Relaxed structures from a DFT study of an O vacancy in amorphous In-Zn oxide (In:Zn = 1:1)

They can include metastable forms and reference structures, such as a clean host or a free molecule. Learned potentials proposed many of the starting structures, and made any amorphous part.

A periodic cell (In36O89Zn36), relaxed in r2SCAN:
161
Lattice="12.8171 0 0 0 12.8171 0 0 0 12.8171" pbc="T T T"
O 6.635 0.5 0.073
O 12.736 1.177 0.071
Zn 6.908 7.292 0.124
In 1.892 2.167 0.212
O 11.301 6.09 0.287
O 1.407 6.167 0.328
O 12.703 8.98 0.407
O 4.446 10.432 0.425
O 4.003 2.561 0.58
In 7.975 2.117 0.691
O 9.749 3.315 0.697
O 7.389 9.086 0.808
Zn 11.296 10.188 0.868
O 0.989 11.431 0.949
In 5.483 4.362 1.026
In 6.328 11.339 1.002
Zn 12.775 7.157 1.08
In 3.066 11.892 1.178
O 6.935 5.807 1.266
Zn 9.505 12.377 1.304
Zn 2.546 4.915 1.398
O 1.118 3.636 1.651
In 9.904 5.081 1.651
Zn 1.042 9.639 1.818
In 4.08 8.781 1.856
O 11.258 11.919 1.925
In 0.227 0.265 2.123
O 2.293 0.894 2.081
O 6.353 2.711 2.155
O 8.111 11.336 2.173
O 4.894 12.45 2.282
In 4.407 1.722 2.458
O 9.219 6.968 2.48
O 4.048 4.686 2.607
In 8.389 9.154 2.586
O 10.546 9.367 2.609
O 2.643 10.161 2.72
O 8.757 1.353 2.78
O 0.278 7.906 2.913
O 5.647 9.594 3.035
Zn 7.478 6.047 3.096
O 11.408 5.128 3.262
O 8.564 4.411 3.365
In 11.092 7.456 3.436
O 12.258 1.668 3.525
In 0.252 3.749 3.515
Zn 7.552 2.743 3.687
Zn 8.136 12.572 3.735
In 11.268 10.965 3.818
Zn 10.345 1.54 3.95
Zn 5.118 11.3 3.895
O 0.407 11.754 4.032
Zn 1.636 7.475 4.217
O 4.098 2.081 4.404
In 4.06 5.511 4.447
O 1.787 5.493 4.544
O 6.188 6.437 4.473
Zn 5.672 8.323 4.492
O 3.633 7.593 4.619
O 8.157 8.923 4.611
Zn 2.029 10.679 4.555
O 9.966 12.431 4.607
In 9.896 4.918 4.923
O 6.723 12.022 4.862
Zn 0.139 0.598 5.157
O 3.725 11.472 5.247
Zn 3.449 0.543 5.255
O 10.501 6.873 5.31
O 10.176 2.88 5.423
O 6.995 2.089 5.485
O 0.231 3.421 5.566
O 1.422 9.021 5.567
O 11.147 9.885 5.572
Zn 7.314 10.362 5.663
Zn 5.167 2.694 5.871
O 1.765 0.786 6.024
O 5.637 9.399 6.127
O 4.875 4.586 6.22
In 9.502 8.489 6.28
O 8.313 4.832 6.356
In 1.175 4.989 6.539
In 6.674 6.013 6.523
Zn 6.964 0.254 6.551
In 3.242 8.184 6.635
In 10.235 11.951 6.683
O 11.817 0.54 6.797
In 8.46 2.816 6.826
In 12.647 9.394 6.949
In 11.719 2.693 7.023
O 8.764 10.457 6.987
Zn 4.661 11.051 7.016
O 4.333 1.494 7.239
O 8.812 0.639 7.261
O 7.874 7.609 7.393
O 2.296 6.496 7.482
O 5.018 6.944 7.492
In 2.269 1.642 7.781
O 11.032 8.218 7.782
Zn 6.075 8.652 7.812
O 3.417 9.825 7.811
O 6.245 11.785 7.814
O 12.345 4.892 7.89
O 2.3 3.793 8.017
In 3.983 5.126 8.165
O 11.617 11.011 8.18
O 10.087 3.022 8.266
O 0.282 2.056 8.602
O 7.23 2.485 8.619
O 0.893 8.748 8.623
Zn 7.819 10.946 8.688
Zn 5.346 1.91 8.8
In 11.864 6.733 8.977
O 1.977 12.694 8.998
In 12.603 12.756 8.984
In 9.109 1.384 9.296
Zn 10.806 9.611 9.324
In 2.131 10.327 9.405
Zn 1.954 7.203 9.479
In 8.299 7.364 9.477
O 4.873 3.733 9.611
In 0.68 3.866 9.602
O 6.916 5.774 9.604
O 6.233 8.65 9.673
O 8.889 9.515 9.685
O 10.03 6.078 9.815
Zn 10.208 4.178 9.873
O 8.375 12.371 10.008
O 3.579 6.17 10.054
Zn 5.402 6.877 10.139
O 11.023 0.658 10.242
O 0.575 5.951 10.217
In 7.045 3.838 10.285
O 3.834 10.987 10.316
Zn 3.404 0.017 10.448
O 5.162 0.89 10.449
O 11.513 8.285 10.607
O 0.402 11.069 10.587
O 8.985 2.929 10.775
Zn 3.606 4.303 11.022
O 2.202 8.546 11.023
Zn 6.726 12.643 10.97
O 11.831 3.793 11.051
In 5.042 9.691 11.219
Zn 9.948 12.216 11.25
O 1.894 3.435 11.297
Zn 0.302 9.128 11.312
Zn 10.405 7.001 11.651
O 8.491 7.476 11.658
O 6.73 10.838 11.7
In 8.399 9.581 11.764
O 5.216 7.731 11.967
Zn 0.727 12.296 12.011
In 10.964 2.191 12.113
Zn 0.092 5.16 12.055
O 2.576 0.28 12.168
Zn 5.226 1.755 12.18
O 6.547 3.299 12.242
In 3.155 7.176 12.361
O 9.97 10.736 12.428
O 9.492 0.768 12.662
O 3.931 5.221 12.7

A periodic cell (In36O89Zn36), relaxed in HSE06:
161
Lattice="12.8171 0 0 0 12.8171 0 0 0 12.8171" pbc="T T T"
O 6.644 0.545 0.019
O 12.751 1.179 0.094
Zn 6.918 7.315 0.123
In 1.898 2.167 0.227
O 11.298 6.089 0.28
O 1.392 6.172 0.348
O 12.677 9.004 0.429
O 4.488 10.476 0.432
In 7.959 2.196 0.55
O 4.001 2.572 0.586
O 9.743 3.337 0.662
O 7.424 9.11 0.804
Zn 11.242 10.221 0.872
In 5.458 4.388 1.018
O 1.011 11.444 0.959
In 6.366 11.409 0.966
Zn 12.76 7.174 1.083
In 3.082 11.905 1.175
O 6.876 5.839 1.273
Zn 2.532 4.914 1.408
Zn 9.532 12.612 1.489
O 1.132 3.613 1.686
In 9.944 5.07 1.666
In 4.1 8.834 1.84
Zn 1.044 9.647 1.807
O 11.263 11.931 1.945
In 0.251 0.254 2.14
O 2.311 0.883 2.078
O 6.391 2.719 2.091
O 8.118 11.38 2.155
O 4.925 12.46 2.265
In 4.449 1.717 2.431
O 9.24 6.955 2.454
O 4.051 4.721 2.609
In 8.385 9.204 2.583
O 10.535 9.385 2.618
O 2.647 10.162 2.71
O 8.816 1.323 2.802
O 0.239 7.887 2.934
Zn 7.485 6.051 3.079
O 5.642 9.571 3.054
O 11.407 5.094 3.274
O 8.577 4.415 3.354
In 11.057 7.473 3.443
O 12.272 1.65 3.533
In 0.243 3.728 3.529
Zn 7.578 2.734 3.636
In 11.279 10.952 3.833
Zn 8.146 12.557 3.777
Zn 5.139 11.305 3.884
Zn 10.373 1.527 4.02
O 0.41 11.738 4.038
Zn 1.603 7.454 4.238
O 4.158 2.057 4.366
In 4.046 5.509 4.455
O 6.188 6.442 4.464
Zn 5.591 8.307 4.513
O 1.786 5.477 4.571
O 8.229 8.947 4.595
Zn 2.046 10.664 4.553
O 9.987 12.407 4.633
O 3.609 7.575 4.656
In 9.886 4.91 4.921
O 6.734 12.002 4.882
Zn 0.145 0.574 5.173
O 3.735 11.483 5.231
Zn 3.458 0.559 5.258
O 10.476 6.861 5.298
O 10.175 2.89 5.449
O 7.026 2.085 5.458
O 0.195 3.428 5.575
O 1.415 9.019 5.581
O 11.172 9.866 5.578
Zn 7.336 10.331 5.664
Zn 5.192 2.687 5.847
O 1.775 0.845 5.999
O 5.668 9.395 6.126
O 4.865 4.576 6.2
O 8.294 4.821 6.339
In 9.514 8.482 6.289
In 6.674 6.018 6.492
Zn 6.986 0.237 6.565
In 1.165 4.962 6.552
In 3.187 8.161 6.665
In 10.248 11.945 6.703
O 11.817 0.538 6.805
In 8.453 2.816 6.824
In 11.711 2.686 7.046
In 12.647 9.385 6.964
O 8.791 10.453 6.987
Zn 4.677 11.025 6.988
O 4.318 1.507 7.219
O 8.829 0.636 7.269
O 7.881 7.593 7.387
O 2.277 6.468 7.48
O 5.012 6.917 7.454
In 2.257 1.639 7.775
O 11.055 8.19 7.774
Zn 6.045 8.613 7.811
O 3.449 9.796 7.821
O 6.249 11.772 7.819
O 12.338 4.872 7.897
O 2.287 3.778 8.023
In 3.975 5.115 8.142
O 11.622 11.005 8.193
O 10.072 3.016 8.275
O 0.275 2.045 8.609
O 7.215 2.48 8.592
O 0.935 8.753 8.601
Zn 7.836 10.945 8.681
Zn 5.323 1.914 8.786
In 11.833 6.69 8.976
O 1.968 12.698 8.983
In 12.602 12.745 9.008
In 9.107 1.387 9.296
Zn 10.8 9.583 9.332
In 2.145 10.293 9.41
Zn 1.938 7.175 9.52
In 8.275 7.36 9.476
O 4.855 3.734 9.594
In 0.671 3.841 9.613
O 6.901 5.785 9.625
O 6.212 8.646 9.673
O 8.877 9.489 9.666
O 10.004 6.062 9.812
Zn 10.182 4.156 9.905
O 3.582 6.15 10.002
O 8.375 12.388 10.005
In 7.007 3.844 10.237
O 0.549 5.917 10.205
Zn 5.379 6.88 10.164
O 11.023 0.669 10.257
O 5.131 0.889 10.43
O 3.808 10.956 10.356
Zn 3.384 12.811 10.442
O 11.536 8.244 10.583
O 0.436 11.07 10.586
O 8.913 2.92 10.77
Zn 6.702 12.649 10.926
Zn 3.574 4.345 11.011
O 11.818 3.771 11.057
O 2.18 8.506 11.052
In 5.066 9.696 11.226
O 1.883 3.427 11.306
Zn 0.286 9.133 11.332
Zn 9.919 12.241 11.286
Zn 10.393 7.003 11.643
O 8.487 7.493 11.647
In 8.41 9.588 11.749
O 6.746 10.85 11.689
Zn 0.081 5.177 12.05
O 5.205 7.751 11.975
Zn 0.753 12.29 12.024
Zn 5.203 1.78 12.148
In 11.002 2.172 12.131
O 2.591 0.292 12.177
O 6.499 3.346 12.199
O 10.067 10.648 12.27
In 3.147 7.226 12.46
O 9.509 0.789 12.686
O 3.909 5.251 12.698
